Relaxed structures from a DFT study of these cases:
- the reaction La* + NMe3(g) → La(NMe3)* at a top La atom (originally bonded to 9 F) on LaF3(0001)
- the reaction La(NMe3)* + 3 F* → La vacancy + LaF3(NMe3)(g) at a top La atom (originally bonded to 9 F) on LaF3(0001)
- the reaction La* + 3 F* → La vacancy + LaF3(g) at a top La atom (originally bonded to 9 F) on LaF3(0001)
- the reaction La* + 3 F* + NMe3(g) → La vacancy + LaF3(NMe3)(g) at a top La atom (originally bonded to 9 F) on LaF3(0001)
- the etch reaction LaF3(s) + NMe3(g) → LaF3(NMe3)(g) of bulk LaF3 (P-3c1)
- a top La atom (originally bonded to 9 F) carrying 1 NMe3 on LaF3(0001)

They can include metastable forms and reference structures, such as a clean host or a free molecule. Learned potentials proposed many of the starting structures, and made any amorphous part.

A slab (C3F81H9La27N), relaxed in r2SCAN+rVV10 with the first 24 atoms held:
121
Lattice="12.3864 0 0 6.1932 10.727 0 0 0 30" pbc="T T F"
F 9.851 0.834 6.003
F 6.738 0.966 6.004
F 1.99 1.778 6.003
F 3.66 4.408 6.004
F 12.938 4.535 6
F 8.18 5.353 6.004
F 9.845 7.982 6
F 6.738 8.114 6.003
F 14.376 8.937 6
F 10.323 3.577 6.57
F 16.513 7.152 6.57
F 10.322 10.725 6.57
F 0 0 7.025
F 6.193 3.575 7.03
F 12.386 7.151 7.018
La 8.314 2.275 7.205
La 4.007 2.389 7.205
La 12.455 2.486 7.204
La 14.505 5.848 7.205
La 10.198 5.968 7.205
La 6.259 6.062 7.205
La 8.312 9.424 7.204
La 16.392 9.543 7.204
La 12.455 9.638 7.205
F 2.064 3.575 8.01
F 8.258 7.153 8.008
F 14.453 10.725 8.013
F 2.273 0.898 8.417
F 5.832 1.158 8.412
F 10.472 1.518 8.41
F 8.466 4.479 8.41
F 12.026 4.733 8.41
F 4.278 5.092 8.421
F 14.662 8.054 8.409
F 5.836 8.31 8.405
F 10.467 8.667 8.413
F 8.12 2.136 9.603
F 12.669 2.379 9.612
F 3.974 2.626 9.616
F 14.297 5.717 9.601
F 6.486 5.981 9.604
F 10.18 6.208 9.607
F 8.108 9.29 9.614
F 12.666 9.526 9.603
F 16.396 9.779 9.607
F 4.128 0.003 10.373
F 10.316 3.582 10.374
F 4.123 7.141 10.381
La 6.181 1.159 10.845
La 10.281 1.223 10.833
F 6.194 3.586 10.825
La 12.373 4.727 10.836
La 8.294 4.797 10.832
La 6.178 8.3 10.824
La 10.278 8.373 10.837
La 14.489 8.361 10.825
F 0.006 0.004 10.917
La 2.121 1.225 10.857
La 4.083 4.777 10.853
F 12.381 7.156 10.883
F 14.434 3.584 11.289
F 8.253 7.165 11.288
F 14.452 10.718 11.257
F 14.605 6.188 12.05
F 4.273 2.136 12.096
F 12.076 2.437 12.07
F 8.412 2.636 12.064
F 10.43 5.71 12.063
F 5.902 5.973 12.06
F 16.617 9.259 12.064
F 12.07 9.571 12.062
F 8.47 9.786 12.082
F 6.62 1.107 13.223
F 8.105 5.117 13.25
F 6.554 8.327 13.248
F 10.118 0.89 13.253
F 1.887 1.529 13.267
F 3.896 4.472 13.277
F 12.678 4.797 13.279
F 10.174 8.076 13.303
F 14.261 8.597 13.268
F 10.292 3.557 13.676
F 4.14 7.151 13.652
F 4.119 0.073 13.757
La 14.559 6.002 14.438
La 6.142 6.069 14.449
La 8.353 2.355 14.47
La 12.294 2.47 14.467
La 10.265 5.822 14.465
La 16.466 9.414 14.462
La 8.374 9.562 14.469
La 12.299 9.636 14.451
La 4.043 2.334 14.623
F 6.188 3.588 14.605
F 18.554 10.713 14.644
F 12.366 7.152 14.753
F 14.384 3.628 15.089
F 8.277 7.164 15.095
F 14.469 10.676 15.09
F 5.815 0.999 15.627
F 2.381 0.867 15.689
F 10.372 1.75 15.678
F 8.678 4.401 15.662
F 11.774 4.486 15.705
F 4.2 5.37 15.656
F 14.967 7.964 15.692
F 5.666 8.105 15.67
F 10.374 9.046 15.732
H 5.45 4.301 17.339
N 4.159 2.649 17.438
H 6.255 2.712 17.409
H 3.085 4.452 17.507
H 4.937 0.719 17.726
H 2.099 2.981 17.672
C 5.423 3.308 17.784
H 3.178 0.841 17.857
C 3.042 3.456 17.943
C 4.118 1.333 18.092
H 5.528 3.408 18.875
H 3.091 3.544 19.038
H 4.208 1.448 19.182

A molecule (C3F3H9LaN), relaxed in r2SCAN+rVV10:
17
C3F3H9LaN
La -2.106 0.336 1.135
F -2.847 -0.914 -0.442
F -1.699 2.395 0.697
F -1.062 -0.586 2.766
N 0.164 -0.027 -0.089
C 0.028 0.489 -1.454
C 1.195 0.708 0.649
C 0.45 -1.464 -0.097
H -0.224 1.549 -1.413
H -0.77 -0.051 -1.963
H 0.962 0.364 -2.018
H 0.933 1.766 0.672
H 2.179 0.592 0.176
H 1.244 0.328 1.67
H 0.505 -1.825 0.931
H 1.402 -1.675 -0.602
H -0.353 -1.986 -0.618

A molecule (C3F3H9LaN), relaxed in r2SCAN+rVV10:
17
C3F3H9LaN
La -2.296 0.343 0.616
F -2.895 -1.642 0.077
F -2.591 1.948 -0.771
F -1.833 0.785 2.661
N 0.252 -0.037 -0.069
C 0.603 0.924 -1.121
C 1.088 0.176 1.118
C 0.403 -1.412 -0.56
H 0.458 1.94 -0.756
H -0.042 0.777 -1.986
H 1.65 0.802 -1.432
H 2.151 0.028 0.884
H 0.798 -0.521 1.904
H 0.945 1.189 1.493
H 1.443 -1.614 -0.851
H -0.243 -1.569 -1.424
H 0.11 -2.117 0.217
